Relaxed structures: F-43m InAs(111)A on P6322 BaAl2O4(0001)

4 cells of InAs(111)A on 3 of BaAl2O4(0001), with [01-1] along [1-100]; the film is strained by +4.3% and +4.3% in the plane and −2.5% along its normal. The learned potential PET-MAD placed the film on the substrate, for up to three pairs of terminations. DFT then relaxed up to 6 Å on each side of the interface, with the rest of the substrate held and the rest of the film rigid, and the same atoms of each slab alone.

The interface (30 Al, 28 As, 15 Ba, 28 In and 60 O atoms), relaxed in r2SCAN+rVV10:
161
Lattice="0 8.9779 0 -7.7751 -4.489 0 0 0 57.6" pbc="T T F"
Al -5.19 -2.994 6.603
Al -2.599 1.495 6.603
Al -0.007 5.984 6.603
O -6.856 -2.897 6.814
O -4.275 -1.601 6.834
O -7.033 0.004 6.821
O -1.85 0.004 6.821
O -4.264 1.592 6.814
O -6.867 2.888 6.834
O -1.684 2.888 6.834
O -4.442 4.493 6.821
O -1.673 6.081 6.814
Al -2.597 -1.498 7.254
Al -5.188 2.991 7.254
Al -0.005 2.991 7.254
O -7.771 -1.499 9.004
Ba -5.188 -0.001 8.988
Ba -0.004 -0.001 8.988
O -5.179 2.99 9.004
Ba -2.596 4.488 8.988
O -2.587 7.479 9.004
Al -2.592 -1.496 10.742
Al -5.183 2.993 10.742
Al 0 2.993 10.742
O -6.095 -1.579 11.22
O -3.361 0 11.22
O -6.095 1.579 11.22
O -0.911 1.579 11.22
O -3.503 2.91 11.22
O -5.952 4.489 11.22
O -0.769 4.489 11.22
O -3.503 6.068 11.22
O -0.911 7.399 11.22
Al -5.183 -2.993 11.697
Al -2.592 1.496 11.697
Al 0 5.985 11.697
O -5.183 -2.993 13.436
Ba -5.183 0 13.436
Ba 0 0 13.436
O -2.592 1.496 13.436
Ba -2.592 4.489 13.436
O 0 5.985 13.436
Al -5.183 -2.993 15.176
Al -2.592 1.496 15.176
Al 0 5.985 15.176
O -6.864 -2.91 15.653
O -4.272 -1.579 15.653
O -7.006 0 15.653
O -1.823 0 15.653
O -4.272 1.579 15.653
O -6.864 2.91 15.653
O -1.68 2.91 15.653
O -4.415 4.489 15.653
O -1.68 6.068 15.653
Al -2.592 -1.496 16.13
Al -5.183 2.993 16.13
Al 0 2.993 16.13
O -2.592 -1.496 17.87
Ba -5.183 0 17.87
Ba 0 0 17.87
O -5.183 2.993 17.87
O 0 2.993 17.87
Ba -2.592 4.489 17.87
Al -2.592 -1.496 19.609
Al -5.183 2.993 19.609
Al 0 2.993 19.609
O -6.095 -1.579 20.086
O -3.361 0 20.086
O -6.095 1.579 20.086
O -0.911 1.579 20.086
O -3.503 2.91 20.086
O -5.952 4.489 20.086
O -0.769 4.489 20.086
O -3.503 6.068 20.086
O -0.911 7.399 20.086
Al -5.183 -2.993 20.564
Al -2.592 1.496 20.564
Al 0 5.985 20.564
Ba 0.001 0.002 22.212
Ba -2.591 4.49 22.235
O -2.6 1.692 22.303
O -5.01 5.893 22.303
O -0.165 5.88 22.303
Ba -5.183 0.003 22.355
Al -2.563 1.535 24.043
Al -5.166 5.947 24.042
Al -0.042 5.995 24.041
O -6.903 -2.854 24.21
O -1.844 -0.055 24.212
O -6.797 2.923 24.205
O -4.274 -1.612 24.561
O -7.033 0.026 24.564
O -4.237 1.596 24.565
O -1.642 2.838 24.779
O -4.503 4.5 24.786
O -1.628 6.145 24.78
Al -7.682 -1.53 25.055
Al -2.604 -1.393 25.055
Al -5.262 2.933 25.055
Ba -7.773 -4.486 26.265
Ba -5.182 0.001 26.582
O -7.251 -1.849 26.727
O -2.543 -0.865 26.728
O -5.762 2.717 26.724
Ba -2.589 4.502 26.812
In -6.855 -1.971 28.872
In -2.639 -0.448 28.872
In -6.058 2.426 28.866
As -3.459 2.129 29.211
As -0.106 4.925 29.22
As -4.223 6.433 29.215
As -7.769 4.482 29.469
In -4.04 -2.309 31.858
In -7.768 0.157 31.862
In -3.758 2.155 31.853
In -7.774 4.483 32.117
As -5.19 0.003 32.701
As -1.211 2.322 32.72
As -5.156 4.371 32.721
As -1.418 6.763 32.721
In -5.196 -0.018 35.358
In -1.308 2.227 35.358
In -5.196 4.471 35.358
In -1.308 6.715 35.358
As -6.492 -2.263 36.148
As -2.604 -0.018 36.148
As -6.492 2.226 36.148
As -2.604 4.471 36.148
In -6.492 -2.263 38.787
In -2.604 -0.018 38.787
In -6.492 2.227 38.787
In -2.604 4.471 38.787
As -3.9 2.226 39.577
As -0.012 4.471 39.577
As -3.9 6.715 39.577
As -0.012 8.96 39.577
In -3.9 2.227 42.215
In -0.012 4.471 42.215
In -3.9 6.715 42.215
In -0.012 8.96 42.215
As -5.196 -0.018 43.005
As -1.308 2.226 43.005
As -5.196 4.471 43.005
As -1.308 6.715 43.005
In -5.196 -0.018 45.643
In -1.308 2.227 45.643
In -5.196 4.471 45.643
In -1.308 6.715 45.643
As -6.494 -2.268 46.342
As -2.597 -0.02 46.338
As -6.495 2.231 46.343
As -2.604 4.469 46.637
In -6.589 -2.444 48.948
In -2.398 -0.027 48.945
In -6.591 2.401 48.953
In -2.606 4.461 49.382
As -3.978 -2.129 49.834
As -7.627 -0.023 49.819
As -3.978 2.079 49.828
As -0.01 8.956 50.103
In -5.197 -0.026 51.034

The strained slab of F-43m InAs(111)A alone (28 As and 28 In atoms), relaxed in r2SCAN+rVV10:
56
Lattice="0 8.9779 0 -7.7751 -4.489 0 0 0 35.84" pbc="T T F"
In -6.376 -2.055 6.99
In -2.792 0.02 6.988
In -6.371 2.086 6.988
As -3.76 2.475 7.022
As -0.227 4.497 7.027
As -3.775 6.547 7.026
As -7.774 -4.477 7.065
In -3.876 2.271 9.697
In -0.007 4.503 9.702
In -3.877 6.737 9.701
In -7.769 -4.474 9.754
As -5.178 0.015 10.531
As -1.292 2.261 10.533
As -5.175 4.504 10.533
As -1.292 6.746 10.533
In -5.176 0.013 13.174
In -1.289 2.258 13.174
In -5.176 4.502 13.174
In -1.289 6.747 13.174
As -6.472 -2.232 13.964
As -2.585 0.013 13.964
As -6.472 2.257 13.964
As -2.585 4.502 13.964
In -6.472 -2.231 16.602
In -2.585 0.013 16.602
In -6.472 2.258 16.602
In -2.585 4.502 16.602
As -7.768 -4.476 17.392
As -3.88 -2.232 17.392
As -7.768 0.013 17.392
As -3.88 2.257 17.392
In -7.768 -4.476 20.03
In -3.88 -2.231 20.03
In -7.768 0.013 20.03
In -3.88 2.258 20.03
As -5.176 0.013 20.82
As -1.289 2.257 20.82
As -5.176 4.502 20.82
As -1.289 6.746 20.82
In -5.176 0.013 23.459
In -1.289 2.258 23.459
In -5.176 4.502 23.459
In -1.289 6.747 23.459
As -6.474 -2.237 24.157
As -2.577 0.011 24.154
As -6.475 2.263 24.158
As -2.585 4.5 24.452
In -6.57 -2.413 26.764
In -2.378 0.005 26.761
In -6.572 2.432 26.768
In -2.586 4.492 27.197
As -3.959 -2.097 27.649
As -7.608 0.008 27.634
As -3.958 2.11 27.643
As -7.766 -4.48 27.919
In -5.178 0.005 28.849

The interface (30 Al, 28 As, 15 Ba, 28 In and 60 O atoms), relaxed in r2SCAN+rVV10:
161
Lattice="0 8.9779 0 -7.7751 -4.489 0 0 0 57.6" pbc="T T F"
O -7.767 1.495 6.512
O -2.584 1.495 6.512
O -5.176 5.984 6.512
Ba -5.188 -0.001 6.771
Ba -0.005 -0.001 6.771
Ba -2.596 4.488 6.771
Al -5.183 -2.992 8.241
Al -2.592 1.497 8.241
Al 0 5.986 8.241
O -6.861 -2.911 8.817
O -4.279 -1.579 8.823
O -7.008 0.008 8.826
O -1.825 0.008 8.826
O -4.269 1.578 8.817
O -6.871 2.909 8.823
O -1.687 2.909 8.823
O -4.417 4.497 8.826
O -1.678 6.066 8.817
Al -2.593 -1.496 9.301
Al -5.184 2.993 9.301
Al -0.001 2.993 9.301
Ba -5.184 0.001 11.041
Ba -0.001 0.001 11.041
O -5.183 2.989 11.041
O 0 2.989 11.041
Ba -2.592 4.49 11.041
O -2.591 7.478 11.041
Al -2.592 -1.496 12.782
Al -5.183 2.993 12.782
Al 0 2.993 12.782
O -6.095 -1.579 13.259
O -3.361 0 13.259
O -6.095 1.579 13.259
O -0.911 1.579 13.259
O -3.503 2.91 13.259
O -5.952 4.489 13.259
O -0.769 4.489 13.259
O -3.503 6.068 13.259
O -0.911 7.399 13.259
Al -5.183 -2.993 13.737
Al -2.592 1.496 13.737
Al 0 5.985 13.737
O -5.183 -2.993 15.476
Ba -5.183 0 15.476
Ba 0 0 15.476
O -2.592 1.496 15.476
Ba -2.592 4.489 15.476
O 0 5.985 15.476
Al -5.183 -2.993 17.215
Al -2.592 1.496 17.215
Al 0 5.985 17.215
O -6.864 -2.91 17.693
O -4.272 -1.579 17.693
O -7.006 0 17.693
O -1.823 0 17.693
O -4.272 1.579 17.693
O -6.864 2.91 17.693
O -1.68 2.91 17.693
O -4.415 4.489 17.693
O -1.68 6.068 17.693
Al -2.592 -1.496 18.17
Al -5.183 2.993 18.17
Al 0 2.993 18.17
O -2.592 -1.496 19.91
Ba -5.183 0 19.91
Ba 0 0 19.91
O -5.183 2.993 19.91
O 0 2.993 19.91
Ba -2.592 4.489 19.91
Al -2.592 -1.496 21.649
Al -5.183 2.993 21.649
Al 0 2.993 21.649
O -6.095 -1.579 22.126
O -3.361 0 22.126
O -6.095 1.579 22.126
O -0.911 1.579 22.126
O -3.503 2.91 22.126
O -5.952 4.489 22.126
O -0.769 4.489 22.126
O -3.503 6.068 22.126
O -0.911 7.399 22.126
Al -2.575 1.489 22.624
Al -5.186 5.967 22.616
Al -0.006 6.008 22.619
Ba -7.755 -4.443 24.258
Ba -5.255 0.068 24.298
O -5.242 5.639 24.334
O -2.314 1.433 24.361
Ba -2.656 4.505 24.358
O -0.031 6.259 24.359
Al -5.282 -2.975 26.05
O -4.237 -1.588 26.024
O -4.337 1.916 25.986
Al -2.629 1.59 26.067
Al -0.048 6.021 26.083
O -7.163 -0.051 26.191
O -6.955 -2.807 26.456
O -1.716 6.177 26.639
O -1.771 2.967 26.729
O -4.462 4.629 26.82
O -2.204 0.121 26.933
O -6.844 2.763 26.907
Al -2.824 -1.502 26.961
Al -5.114 3.022 27.019
Al -0.041 3.072 27.001
In -2.78 4.758 28.576
In -7.243 2.471 29.118
As -4.095 -1.879 29.22
In -2.534 0.377 29.187
As -0.214 4.434 29.32
As -4.205 2.493 29.369
As -7.718 -3.969 29.52
In -3.879 -2.054 31.885
In -0.147 4.511 31.984
In -0.122 0.175 32.088
In -4.151 2.462 32.081
As -5.313 0.114 32.767
As -1.529 2.366 32.82
As -5.293 4.757 32.814
As -1.342 6.838 32.798
In -5.321 0.148 35.444
In -1.433 2.392 35.444
In -5.321 4.637 35.444
In -1.433 6.881 35.444
As -6.616 -2.097 36.234
As -2.729 0.148 36.234
As -6.616 2.392 36.234
As -2.729 4.637 36.234
In -6.616 -2.097 38.872
In -2.729 0.148 38.872
In -6.616 2.392 38.872
In -2.729 4.637 38.872
As -4.025 -2.097 39.662
As -0.137 0.148 39.662
As -4.025 2.392 39.662
As -0.137 4.637 39.662
In -4.025 -2.097 42.301
In -0.137 0.148 42.301
In -4.025 2.392 42.301
In -0.137 4.637 42.301
As -5.321 0.148 43.091
As -1.433 2.392 43.091
As -5.321 4.637 43.091
As -1.433 6.881 43.091
In -5.321 0.148 45.729
In -1.433 2.392 45.729
In -5.321 4.637 45.729
In -1.433 6.881 45.729
As -2.732 0.153 46.429
As -6.609 2.391 46.424
As -2.731 4.631 46.428
As -6.616 -2.099 46.723
In -2.829 0.323 49.039
In -6.41 2.384 49.031
In -2.827 4.455 49.034
In -6.618 -2.107 49.468
As -3.865 -2.102 49.905
As -0.215 0 49.914
As -0.216 4.771 49.919
As -4.022 2.388 50.189
In -1.434 6.873 51.12

The interface (30 Al, 28 As, 15 Ba, 28 In and 60 O atoms), relaxed in r2SCAN+rVV10:
161
Lattice="0 8.9779 0 -7.7751 -4.489 0 0 0 60.48" pbc="T T F"
Al -5.19 -2.994 7.923
Al -2.599 1.495 7.923
Al -0.007 5.984 7.923
O -6.856 -2.897 8.133
O -7.033 0.004 8.141
O -1.85 0.004 8.141
O -4.264 1.592 8.133
O -4.442 4.493 8.141
O -1.673 6.081 8.133
O -4.275 -1.601 8.153
O -6.867 2.888 8.153
O -1.684 2.888 8.153
Al -2.597 -1.498 8.574
Al -5.188 2.991 8.574
Al -0.005 2.991 8.574
O -7.771 -1.499 10.323
Ba -5.188 -0.001 10.307
Ba -0.004 -0.001 10.307
O -5.179 2.99 10.323
Ba -2.596 4.488 10.307
O -2.587 7.479 10.323
Al -2.592 -1.496 12.062
Al -5.183 2.993 12.062
Al 0 2.993 12.062
O -6.095 -1.579 12.539
O -3.361 0 12.539
O -6.095 1.579 12.539
O -0.911 1.579 12.539
O -3.503 2.91 12.539
O -5.952 4.489 12.539
O -0.769 4.489 12.539
O -3.503 6.068 12.539
O -0.911 7.399 12.539
Al -5.183 -2.993 13.017
Al -2.592 1.496 13.017
Al 0 5.985 13.017
O -5.183 -2.993 14.756
Ba -5.183 0 14.756
Ba 0 0 14.756
O -2.592 1.496 14.756
Ba -2.592 4.489 14.756
O 0 5.985 14.756
Al -5.183 -2.993 16.495
Al -2.592 1.496 16.495
Al 0 5.985 16.495
O -6.864 -2.91 16.973
O -4.272 -1.579 16.973
O -7.006 0 16.973
O -1.823 0 16.973
O -4.272 1.579 16.973
O -6.864 2.91 16.973
O -1.68 2.91 16.973
O -4.415 4.489 16.973
O -1.68 6.068 16.973
Al -2.592 -1.496 17.45
Al -5.183 2.993 17.45
Al 0 2.993 17.45
O -2.592 -1.496 19.189
Ba -5.183 0 19.189
Ba 0 0 19.189
O -5.183 2.993 19.189
O 0 2.993 19.189
Ba -2.592 4.489 19.189
Al -2.592 -1.496 20.928
Al -5.183 2.993 20.928
Al 0 2.993 20.928
O -6.095 -1.579 21.406
O -3.361 0 21.406
O -6.095 1.579 21.406
O -0.911 1.579 21.406
O -3.503 2.91 21.406
O -5.952 4.489 21.406
O -0.769 4.489 21.406
O -3.503 6.068 21.406
O -0.911 7.399 21.406
Al -5.183 -2.993 21.883
Al -2.592 1.496 21.883
Al 0 5.985 21.883
Ba -7.717 4.411 23.547
Ba -5.178 -0.013 23.645
O -2.838 1.685 23.58
Ba -2.611 4.431 23.586
O -5.06 5.841 23.63
O -7.768 1.586 23.664
O -1.929 -0.189 25.243
Al -2.656 1.408 25.274
Al -5.188 5.819 25.376
Al -0.031 5.937 25.431
O -6.913 -3.062 25.644
O -7.063 -0.121 25.71
O -1.676 2.759 25.783
O -4.34 -1.736 25.92
O -4.273 1.454 25.957
O -1.711 6.016 25.976
O -4.52 4.35 26.065
Al -7.756 -1.643 26.232
Al -2.629 -1.473 26.18
O -6.857 2.711 26.194
Al -5.16 2.812 26.641
O -2.592 -0.602 27.73
Ba -2.463 4.108 27.915
Ba -7.688 -4.335 27.981
O -7.67 -1.759 27.96
Ba -5.363 -0.163 27.956
O -4.93 2.693 28.425
As -2.487 7.327 29.271
In -0.44 4.72 30.483
In -4.774 2.521 30.665
In -4.471 -2.131 31.162
In -1.435 -0.15 31.307
As -2.145 2.438 31.474
As -6.221 4.675 31.452
As -5.787 0.153 31.655
As -2.025 6.375 32.145
In -2.271 2.402 34.2
In -6.152 4.629 34.221
In -6.149 0.141 34.311
In -2.285 6.881 34.634
As -7.454 -2.108 35.124
As -3.566 0.136 35.124
As -7.454 2.381 35.124
As -3.566 4.625 35.124
In -7.454 -2.108 37.762
In -3.566 0.136 37.762
In -7.454 2.381 37.762
In -3.566 4.625 37.762
As -4.862 -2.108 38.552
As -0.974 0.136 38.552
As -4.862 2.381 38.552
As -0.974 4.625 38.552
In -4.862 -2.108 41.191
In -0.974 0.136 41.191
In -4.862 2.381 41.191
In -0.974 4.625 41.191
As -6.158 0.136 41.98
As -2.27 2.381 41.98
As -6.158 4.625 41.98
As -2.27 6.87 41.98
In -6.158 0.136 44.619
In -2.27 2.381 44.619
In -6.158 4.625 44.619
In -2.27 6.87 44.619
As -7.454 -2.108 45.409
As -3.566 0.136 45.409
As -7.454 2.381 45.409
As -3.566 4.625 45.409
In -7.453 -2.121 48.03
In -7.435 2.367 48.05
In -3.577 4.597 48.05
In -3.576 0.138 48.051
As -4.84 -2.123 48.843
As -0.985 0.103 48.837
As -4.862 2.368 48.804
As -0.986 4.631 48.839
In -5.41 -2.126 51.416
In -0.687 0.618 51.406
In -4.868 2.368 51.44
In -0.689 4.12 51.411
As -6.129 0.154 52.515
As -2.317 2.367 52.512
As -6.136 4.577 52.517

The strained slab of F-43m InAs(111)A alone (28 As and 28 In atoms), relaxed in r2SCAN+rVV10:
56
Lattice="0 8.9779 0 -7.7751 -4.489 0 0 0 38.4" pbc="T T F"
As -7.56 -2.184 7.418
In -5.269 -2.197 9.012
In -0.924 0.329 9.007
In -0.941 4.282 9.012
As -2.379 6.79 9.538
In -4.982 2.277 10.027
As -6.266 0.055 10.123
As -2.412 2.295 10.103
As -6.252 4.512 10.103
In -2.381 6.778 12.371
In -6.261 0.056 12.748
In -2.391 2.289 12.735
In -6.262 4.525 12.735
As -7.564 -2.201 13.444
As -3.677 0.043 13.444
As -7.564 2.288 13.444
As -3.677 4.532 13.444
In -7.564 -2.201 16.082
In -3.677 0.044 16.082
In -7.564 2.288 16.082
In -3.677 4.533 16.082
As -4.973 -2.201 16.872
As -1.085 0.043 16.872
As -4.973 2.288 16.872
As -1.085 4.532 16.872
In -4.973 -2.201 19.511
In -1.085 0.044 19.511
In -4.973 2.288 19.511
In -1.085 4.533 19.511
As -6.269 0.043 20.3
As -2.381 2.288 20.3
As -6.269 4.532 20.3
As -2.381 6.777 20.3
In -6.268 0.044 22.939
In -2.381 2.288 22.939
In -6.268 4.533 22.939
In -2.381 6.777 22.939
As -7.564 -2.201 23.729
As -3.677 0.043 23.729
As -7.564 2.288 23.729
As -3.677 4.532 23.729
In -7.564 -2.213 26.35
In -3.687 0.046 26.371
In -7.546 2.275 26.37
In -3.688 4.504 26.37
As -4.973 2.275 27.124
As -4.95 -2.216 27.163
As -1.096 0.011 27.157
As -1.097 4.539 27.159
In -5.52 -2.218 29.736
In -0.797 0.525 29.726
In -0.799 4.028 29.731
In -4.978 2.275 29.76
As -6.24 0.062 30.835
As -2.428 2.274 30.832
As -6.247 4.485 30.837
